Relaxed surfaces of Th2FeN4 (I4/mmm)

Miller indices refer to the conventional cell with roughly a = 3.7 Å, c = 12.4 Å. A slab's termination, or an adsorbate's site, needn't be the most stable one. Unless it was free, the lattice is the bulk crystal's, which may come from another functional.

A (001) slab (2 Fe, 8 N and 4 Th atoms, net moment 4.3 μB), relaxed in PBEsol:
14
Lattice="3.7388 0 0 0 3.7388 0 0 0 26.0814" pbc="T T F"
N 0 0 7.834
Th 1.869 1.869 8.208
Fe 0 0 9.855
N 1.869 0 9.892
N 0 1.869 9.892
Th 1.869 1.869 11.667
N 0 0 12.077
N 1.869 1.869 14.005
Th 0 0 14.414
N 1.869 0 16.189
N 0 1.869 16.189
Fe 1.869 1.869 16.226
Th 0 0 17.873
N 1.869 1.869 18.248

A (112) slab (10 Fe, 40 N and 20 Th atoms, net moment 19 μB), relaxed in PBEsol:
70
Lattice="6.75 0 0 0 10.575 0 0 0 27.7827" pbc="T T F"
Fe 0.109 0.002 8.303
N 1.798 0.01 8.743
N 6.023 1.389 8.699
Th 1.462 2.894 8.707
Th 1.468 7.676 8.692
N 6.028 9.186 8.692
N 1.982 5.289 8.945
N 6.191 3.95 9.036
N 6.192 6.625 9.025
N 3.607 2.67 9.532
N 3.615 7.903 9.52
Th 4.006 0 9.587
Th 4.184 5.289 9.577
Fe 5.503 2.65 10.077
Fe 5.52 7.924 10.075
N 0.946 2.603 10.98
Th 0.505 5.292 10.957
N 0.947 7.974 10.95
Th 0.531 10.57 11.099
N 5.178 1.29 11.371
N 5.159 3.94 11.442
N 5.169 6.63 11.441
N 5.18 9.293 11.363
N 2.739 0.003 11.855
N 2.695 5.286 11.944
Th 3.083 2.662 12.022
Th 3.093 7.913 12.006
Fe 4.603 0.003 12.637
Fe 4.601 5.285 12.668
Th 6.236 2.662 13.309
Th 6.255 7.913 13.34
N 6.663 5.286 13.513
N 6.693 10.574 13.488
N 4.161 1.322 13.891
N 4.167 3.973 13.917
N 4.161 6.609 13.891
N 4.156 9.246 13.866
N 1.63 2.645 14.295
N 1.66 7.932 14.27
Th 2.067 5.305 14.442
Th 2.087 10.557 14.474
Fe 3.72 2.641 15.146
Fe 3.721 7.934 15.115
Th 5.23 5.306 15.776
N 5.628 7.933 15.838
Th 5.24 10.557 15.761
N 5.583 2.641 15.928
N 3.154 6.589 16.342
N 3.164 9.279 16.341
N 3.145 1.354 16.412
N 3.143 3.926 16.419
Th 1.041 2.649 16.683
N 0.627 0.041 16.803
N 0.626 5.245 16.833
Th 1.068 7.927 16.826
Fe 2.802 5.295 17.708
Fe 2.82 10.569 17.705
Th 4.316 2.644 18.196
Th 4.138 7.93 18.206
N 4.708 5.316 18.263
N 4.716 10.549 18.251
N 2.132 9.269 18.746
N 2.131 6.593 18.758
N 6.341 7.93 18.838
N 6.525 2.634 19.04
N 2.3 1.255 19.084
N 2.295 4.033 19.091
Th 0.105 5.543 19.091
Th 0.111 10.324 19.076
Fe 1.463 2.642 19.479

A (103) slab (8 Fe, 32 N and 16 Th atoms, net moment 7.2 μB), relaxed in PBEsol:
56
Lattice="7.4777 0 0 -1.8694 8.3681 0 0 0 26.7197" pbc="T T F"
N 0.011 1.277 7.898
N 3.747 3.778 8.332
N -0.007 3.935 8.37
Th 1.824 2.613 8.879
Th 5.661 2.612 8.881
N 1.989 0.041 9.102
N 5.514 0.041 9.089
Fe -0.024 0.234 9.218
Fe 3.757 0.035 9.476
Th 3.763 5.677 9.532
Th -0.025 5.762 9.547
N 1.889 6.928 10.419
N 5.587 7.071 10.433
N 1.884 4.262 10.598
N 5.596 4.295 10.597
N -0.007 1.505 10.679
N 3.749 1.467 10.713
Th 1.828 0.029 11.763
Th 5.651 0.033 11.785
N -0.004 5.883 11.983
Fe 1.872 5.908 11.986
N 3.744 5.88 11.995
Fe 5.603 5.854 11.962
Th 0.014 3.333 12.205
Th 3.729 3.313 12.204
N 1.854 7.468 13.326
N 1.856 1.744 13.362
N 5.624 1.751 13.393
N 1.862 4.61 13.359
N 5.616 4.609 13.361
N 5.622 7.475 13.358
Th -0.014 5.886 14.515
Th 3.748 5.906 14.516
N 0.004 3.336 14.737
N 3.734 3.339 14.724
Fe 5.606 3.311 14.734
Fe 1.875 3.365 14.758
Th 3.696 0.818 14.935
Th 0.042 0.822 14.957
N 0.007 7.714 16.041
N 3.729 7.752 16.007
N 1.882 4.924 16.123
N 5.593 4.957 16.122
N 1.891 2.148 16.286
N 5.589 2.291 16.301
Fe 5.59 0.816 17.244
Th 0.025 3.457 17.173
Th 3.715 3.542 17.188
Fe 1.894 0.617 17.502
N -0.12 0.81 17.618
N 3.833 0.81 17.631
Th 1.817 6.607 17.838
Th 5.654 6.606 17.841
N 0.007 5.284 18.349
N 3.731 5.441 18.387
N -0.011 7.942 18.822

A (101) slab (6 Fe, 24 N and 12 Th atoms, net moment 11 μB), relaxed in PBEsol:
42
Lattice="3.7388 0 0 0 12.972 0 0 0 26.3605" pbc="T T F"
N 1.869 0.056 7.724
Fe 0 0.313 8.003
N 0 1.948 8.786
N 1.869 8.615 8.969
Th 1.869 10.762 9.248
Th 0 4.238 9.297
N 1.869 5.697 9.37
N 0 12.29 9.496
Th 0 7.674 9.993
Th 1.869 1.119 10.172
N 1.869 3.364 10.837
N 0 9.923 10.822
N 0 5.395 11.335
Fe 1.869 5.402 11.366
Fe 0 11.889 11.427
N 1.869 11.906 11.406
N 0 0.948 12.032
N 1.869 7.421 11.989
Th 0 3.212 12.719
Th 1.869 9.665 12.713
N 1.869 4.892 13.168
N 0 11.333 13.192
Th 1.869 0.041 13.641
Th 0 6.56 13.647
N 1.869 2.305 14.328
N 0 8.804 14.372
Fe 1.869 4.336 14.934
N 0 4.319 14.955
Fe 0 10.823 14.995
N 1.869 10.83 15.026
N 1.869 6.302 15.538
N 0 12.861 15.524
Th 0 2.134 16.188
Th 1.869 8.551 16.367
N 1.869 3.935 16.865
N 0 10.528 16.99
Th 0 5.463 17.112
Th 1.869 11.987 17.063
N 0 7.61 17.392
N 1.869 1.306 17.574
Fe 1.869 2.94 18.358
N 0 3.197 18.637

A (103) slab (16 Fe, 64 N and 32 Th atoms, net moment 14.3 μB), relaxed in PBEsol:
112
Lattice="8.5744 0 0 3.2606 14.5955 0 0 0 26.7197" pbc="T T F"
N 2.944 7.028 7.905
N 3.29 11.154 7.982
N 3.646 13.834 8.019
N 4.528 2.827 8.312
N 5.55 6.44 8.341
N 6.205 10.101 8.314
N 6.888 13.802 8.299
Th 4.619 8.484 8.813
Th 5.356 12.172 8.789
Th 2.957 1.299 8.919
N 9.016 1.98 8.916
Th 3.833 4.983 8.854
N 1.245 5.374 9.053
Fe 0.19 0.259 9.209
Fe 1.852 7.15 9.22
N 10.522 9.018 9.21
Fe 2.534 10.622 9.279
Fe 0.894 3.667 9.4
Th 6.379 2.418 9.503
Th 8.029 9.7 9.538
Th 8.73 13.396 9.457
Th 7.294 6.062 9.565
N 9.751 11.398 10.217
N 7.275 0.211 10.265
N 8.051 3.923 10.447
N 4.585 0.903 10.535
N 8.961 7.545 10.501
N 6.987 11.846 10.544
N 5.412 4.538 10.594
N 6.256 8.199 10.592
N 3.832 10.619 10.643
N 4.665 14.356 10.596
N 2.289 3.301 10.657
N 3.126 6.893 10.675
Th 11.419 12.772 11.684
Th 0.42 1.836 11.79
Th 1.276 5.493 11.774
Th 2.05 9.021 11.798
Fe 6.133 0.532 11.934
N 6.572 2.346 11.935
N 8.237 9.668 11.945
Fe 8.604 11.505 11.949
N 8.952 13.327 11.894
Fe 6.971 4.189 11.978
N 7.378 6.017 12.021
Fe 7.74 7.852 11.971
Th 4.071 2.933 12.174
Th 4.891 6.55 12.203
Th 5.684 10.23 12.161
Th 6.466 13.863 12.155
N 7.669 0.169 13.289
N 4.886 0.834 13.291
N 2.105 1.441 13.331
N 8.525 3.84 13.336
N 10.15 11.186 13.262
N 7.365 11.726 13.31
N 4.547 12.392 13.259
N 5.744 4.447 13.376
N 2.96 5.112 13.377
N 9.343 7.485 13.408
N 6.525 8.15 13.356
N 3.74 8.691 13.404
Th 6.559 2.348 14.492
Th 7.424 6.014 14.511
Th 8.206 9.646 14.505
Th 8.999 13.326 14.464
N 6.512 13.86 14.646
Fe 3.659 1.092 14.689
N 4.057 2.935 14.732
Fe 4.497 4.749 14.733
Fe 5.286 8.371 14.718
N 5.654 10.209 14.722
Fe 6.151 12.024 14.696
N 4.938 6.55 14.773
Th 1.636 3.445 14.877
Th 3.265 10.856 14.869
Th 4.04 14.384 14.892
Th 2.472 7.105 14.983
N 8.34 1.98 16.01
N 10.059 9.258 16.024
N 10.764 12.983 15.992
N 5.217 0.743 16.073
N 6.045 4.378 16.132
N 9.225 5.52 16.07
N 6.904 8.03 16.122
N 7.635 11.677 16.075
N 2.578 1.358 16.219
N 4.929 12.331 16.166
N 3.355 5.07 16.402
N 4.139 8.478 16.449
Th 5.861 10.176 17.129
Th 6.597 13.814 17.101
Th 4.25 2.863 17.163
Th 5.16 6.48 17.21
Fe 1.161 1.614 17.267
Fe 2.782 9.255 17.387
Fe 3.463 12.727 17.447
Fe 1.865 5.022 17.458
N 3.369 10.858 17.456
N 4.071 14.502 17.613
Th 7.672 3.982 17.747
Th 6.797 0.298 17.813
N 1.614 3.301 17.751
Th 8.534 7.705 17.878
Th 9.272 11.392 17.854
N 8.34 13.436 18.325
N 6.102 2.454 18.354
N 7.002 6.074 18.368
N 7.685 9.775 18.353
N 1.67 6.043 18.648
N 2.025 8.723 18.685
N 10.946 12.848 18.761
